Relaxed crystal structures

MgSb2O6 (P42/mnm), relaxed in r2SCAN:
{"group": "P4_2/mnm", "cell": {"a": 4.668, "c": 9.264}, "sites": [["Mg", "2a", 0, 0, 0], ["Sb", "4e", 0, 0, 0.3323], ["O", "4f", 0.3101, 0.3101, 0], ["O", "8j", 0.3016, 0.3016, 0.328]]}

Ba2CaB6O12 (R-3), relaxed in r2SCAN:
{"group": "R-3", "cell": {"a": 7.174, "c": 17.61}, "sites": [["Ba", "6c", 0, 0, 0.2084], ["Ca", "3a", 0, 0, 0], ["B", "18f", 0.0462, 0.218, 0.5839], ["O", "18f", 0.0009, 0.25, 0.9131], ["O", "18f", 0.0442, 0.2104, 0.4142]]}

Al2Si2O7 (C2/c), relaxed in r2SCAN:
{"group": "C2/c", "cell": {"a": 6.91, "b": 7.656, "c": 9.4, "beta": 111.5}, "sites": [["Al", "8f", 0.1753, 0.0743, 0.4782], ["Si", "8f", 0.2386, 0.2533, 0.7953], ["O", "4e", 0, 0.6817, 0.25], ["O", "8f", 0.1078, 0.0901, 0.1055], ["O", "8f", 0.2144, 0.4209, 0.106], ["O", "8f", 0.2192, 0.2685, 0.366]]}

Ba2O(SO4) (C2/m), relaxed in r2SCAN:
{"group": "C2/m", "cell": {"a": 14.367, "b": 5.845, "c": 7.504, "beta": 116.17}, "sites": [["Ba", "4i", 0.0224, 0, 0.2736], ["Ba", "4i", 0.3473, 0, 0.8906], ["S", "4i", 0.3315, 0, 0.3525], ["O", "4g", 0, 0.2479, 0], ["O", "4i", 0.221, 0, 0.3153], ["O", "4i", 0.3995, 0, 0.5679], ["O", "8j", 0.1489, 0.2918, 0.7412]]}

Ba2O(SO4) (I4/mcm), relaxed in r2SCAN:
{"group": "I4/mcm", "cell": {"a": 7.5, "c": 10.682}, "sites": [["Ba", "8h", 0.2023, 0.7023, 0], ["S", "4b", 0, 0.5, 0.25], ["O", "4c", 0, 0, 0], ["O", "16l", 0.1117, 0.6117, 0.3326]]}

Ba2O(SO4) (Ibam), relaxed in r2SCAN:
{"group": "Ibam", "cell": {"a": 8.212, "b": 7.877, "c": 9.922}, "sites": [["Ba", "8j", 0.1579, 0.2602, 0], ["S", "4a", 0, 0, 0.25], ["O", "4d", 0.5, 0, 0], ["O", "16k", 0.1032, 0.1083, 0.3369]]}
